Relaxed structures: Fe2CoGe

In Fe2CoGe, one Fe atom in 16 (next to 4 Fe and 4 Ge) was replaced by Sc or Rh. All runs used one cell of 32 atoms, in which the atoms and the lattice relaxed.

Sc substituting for Fe (next to 4 Fe and 4 Ge) in Fe2CoGe (F-43m), 1 in 16, spin-polarized, relaxed in r2SCAN:
{"group": "F-43m", "cell": {"a": 11.492}, "sites": [["Co", "4c", 0.25, 0.25, 0.25], ["Co", "4d", 0.25, 0.25, 0.75], ["Co", "24f", 0, 0, 0.2469], ["Fe", "4b", 0, 0, 0.5], ["Fe", "16e", 0.1239, 0.1239, 0.6239], ["Fe", "16e", 0.1307, 0.1307, 0.1307], ["Fe", "24g", 0.0019, 0.25, 0.25], ["Ge", "16e", 0.1228, 0.1228, 0.3772], ["Ge", "16e", 0.1324, 0.1324, 0.8676], ["Sc", "4a", 0, 0, 0]]}

Sc substituting for Fe (next to 4 Fe and 4 Ge) in Fe2CoGe (F-43m), 1 in 16, spin-polarized, relaxed in PBEsol:
{"group": "F-43m", "cell": {"a": 11.374}, "sites": [["Co", "4c", 0.25, 0.25, 0.25], ["Co", "4d", 0.25, 0.25, 0.75], ["Co", "24f", 0, 0, 0.2478], ["Fe", "4b", 0, 0, 0.5], ["Fe", "16e", 0.1239, 0.1239, 0.6239], ["Fe", "16e", 0.1303, 0.1303, 0.1303], ["Fe", "24g", 0.0016, 0.25, 0.25], ["Ge", "16e", 0.1236, 0.1236, 0.3764], ["Ge", "16e", 0.132, 0.132, 0.868], ["Sc", "4a", 0, 0, 0]]}

Rh substituting for Fe (next to 4 Fe and 4 Ge) in Fe2CoGe (F-43m), 1 in 16, spin-polarized, relaxed in r2SCAN:
{"group": "F-43m", "cell": {"a": 11.422}, "sites": [["Co", "4c", 0.25, 0.25, 0.25], ["Co", "4d", 0.25, 0.25, 0.75], ["Co", "24f", 0, 0, 0.2487], ["Fe", "4b", 0, 0, 0.5], ["Fe", "16e", 0.1248, 0.1248, 0.6248], ["Fe", "16e", 0.1289, 0.1289, 0.1289], ["Fe", "24g", 0.0003, 0.25, 0.25], ["Ge", "16e", 0.1232, 0.1232, 0.3768], ["Ge", "16e", 0.1274, 0.1274, 0.8726], ["Rh", "4a", 0, 0, 0]]}

Rh substituting for Fe (next to 4 Fe and 4 Ge) in Fe2CoGe (F-43m), 1 in 16, spin-polarized, relaxed in PBEsol:
{"group": "F-43m", "cell": {"a": 11.319}, "sites": [["Co", "4c", 0.25, 0.25, 0.25], ["Co", "4d", 0.25, 0.25, 0.75], ["Co", "24f", 0, 0, 0.249], ["Fe", "4b", 0, 0, 0.5], ["Fe", "16e", 0.1248, 0.1248, 0.6248], ["Fe", "16e", 0.1288, 0.1288, 0.1288], ["Fe", "24g", 0.0003, 0.25, 0.25], ["Ge", "16e", 0.1239, 0.1239, 0.3761], ["Ge", "16e", 0.1277, 0.1277, 0.8723], ["Rh", "4a", 0, 0, 0]]}
